Relaxed structures from a DFT study of C on O's site next to a vacancy of O in ZrO2 (P21/c); on the O site with 4 Zr at a mean 2.21 Å and the O site with 3 Zr at a mean 2.09 Å

They can include metastable forms, forms that only their symmetry keeps from distorting, and reference structures, such as a clean host or a free molecule. Many lattices were held, and may come from another functional. Learned potentials proposed many of the starting structures, and made any amorphous part.

A supercell with the defect (1 C, 94 O and 48 Zr atoms, charge +1, net moment 1 μB), relaxed in HSE06:
143
Lattice="-4.2917 -10.4497 -5.2508 4.2917 -10.4497 5.2508 -11.1685 5.2249 5.2802" pbc="T T T"
Zr -3.385 -10.232 -3.72
O -4.963 -9.111 -2.742
O -4.515 -11.785 -2.507
O -4.497 -6.573 -2.494
O -2.558 -14.712 -1.909
O -2.628 -9.552 -1.84
O -7.787 -9.541 -1.825
O -2.634 -4.347 -1.829
Zr -6.08 -10.655 -1.516
Zr -6.065 -5.443 -1.511
Zr -3.798 -13.268 -1.119
Zr -3.834 -8.072 -1.094
Zr -9.011 -8.019 -1.099
O -2.11 -17.38 -0.797
O -7.27 -12.162 -0.772
O -2.101 -12.141 -0.778
O -2.122 -6.963 -0.785
O -7.292 -6.916 -0.783
O -0.279 -3.992 -0.152
O -0.233 -19.646 -0.119
O -5.355 -14.396 -0.146
O -0.224 -14.422 -0.102
O -10.552 -9.2 -0.061
O -5.396 -9.177 -0.113
O -0.22 -9.176 -0.124
O -5.383 -3.954 -0.104
O -10.504 -3.917 -0.126
C -10.496 -6.53 0.005
O -4.921 -11.711 0.118
O -4.943 -6.499 0.132
O -3.014 -13.968 0.747
O -3.042 -8.752 0.785
O -8.211 -8.735 0.791
O -13.357 -3.515 0.825
O -8.19 -3.528 0.806
O -3.051 -3.512 0.802
Zr -1.334 -18.08 1.103
Zr -6.475 -12.822 1.083
Zr -1.329 -12.834 1.115
Zr -6.51 -7.619 1.11
Zr -1.336 -7.621 1.102
Zr -11.635 -2.407 1.109
Zr -6.494 -2.387 1.138
Zr -1.365 -2.378 1.117
Zr -11.683 -7.703 1.344
Zr -4.184 -15.463 1.477
Zr 0.889 -15.468 1.536
Zr -9.367 -10.241 1.541
Zr -4.239 -10.226 1.536
Zr 0.916 -10.225 1.528
Zr -9.431 -5.033 1.528
Zr -4.254 -5.008 1.537
Zr 0.919 -5.008 1.509
Zr -4.253 0.233 1.543
O -2.5 -16.562 1.821
O -7.673 -11.357 1.844
O -2.546 -6.138 1.846
O -2.55 -0.893 1.842
O -2.541 -11.365 1.864
O -12.882 -6.157 1.872
O -7.729 -6.147 1.858
O -7.706 -0.899 1.882
O -5.757 -14.31 2.471
O -0.661 -14.325 2.52
O -5.806 -9.108 2.516
O -0.651 -9.097 2.508
O -10.975 -3.903 2.513
O -5.815 -3.883 2.527
O -0.634 -3.879 2.478
O -5.828 1.355 2.527
O -5.292 -16.997 2.633
O -10.913 -9.164 2.597
O -0.183 -6.547 2.722
O -10.515 -11.821 2.78
O -5.343 -11.792 2.756
O -0.199 -11.783 2.773
O -10.529 -6.586 2.849
O -5.377 -6.561 2.759
O -10.514 -1.359 2.762
O -5.372 -1.337 2.783
O -3.462 -14.758 3.394
O -8.598 -9.556 3.442
O 1.68 -9.552 3.421
O -3.458 -9.524 3.409
O -8.641 -4.329 3.431
O -3.471 -4.309 3.414
O -8.613 1.022 3.401
O -8.671 -14.886 3.501
Zr -6.804 -15.739 3.567
Zr -6.906 -10.677 3.744
Zr -1.76 -10.662 3.74
Zr -6.936 -5.442 3.739
Zr -1.766 -5.437 3.714
Zr -12.123 -0.286 3.729
Zr -12.063 -10.688 3.765
Zr -12.08 -5.429 3.777
Zr -6.928 -0.202 3.759
Zr 0.478 -8.05 4.145
Zr -10.027 2.292 4.129
Zr -9.824 -13.302 4.185
Zr -4.624 -13.259 4.175
Zr 0.471 -13.288 4.162
Zr -9.81 -8.08 4.215
Zr -4.673 -8.056 4.158
Zr -9.821 -2.834 4.166
Zr -4.683 -2.843 4.173
O -8.103 -12.202 4.456
O 2.199 -12.177 4.462
O -2.963 -12.133 4.506
O -8.121 -6.938 4.498
O -2.993 -6.885 4.506
O -8.133 -1.681 4.493
O -6.237 -9.17 5.149
O -1.09 -9.17 5.138
O -6.243 -3.955 5.151
O -0.625 -6.49 5.322
O -10.936 -11.742 5.403
O -5.781 -11.704 5.387
O -0.634 -11.716 5.401
O -10.941 -6.495 5.437
O -5.791 -6.492 5.399
O -10.946 -1.273 5.39
O -5.779 -1.284 5.403
O -10.915 3.924 5.382
O -9.084 1.78 5.926
O -3.885 -8.772 6.012
O 1.238 -8.73 6.042
O -9.06 -8.748 6.084
O -3.878 -3.572 6.082
O -9.057 -3.505 6.067
Zr -2.187 -7.624 6.341
Zr -7.362 -7.617 6.361
Zr -7.348 -2.392 6.376
Zr -5.093 -10.222 6.78
Zr -5.123 -5.031 6.802
O -8.568 -11.374 7.098
O -8.541 -6.117 7.113
O -8.537 -0.873 7.098
O -3.476 -6.269 7.236
O -6.716 -9.151 7.77
O -6.658 -3.908 7.775
O -6.227 -6.615 8.03
Zr -7.795 -5.446 9.006
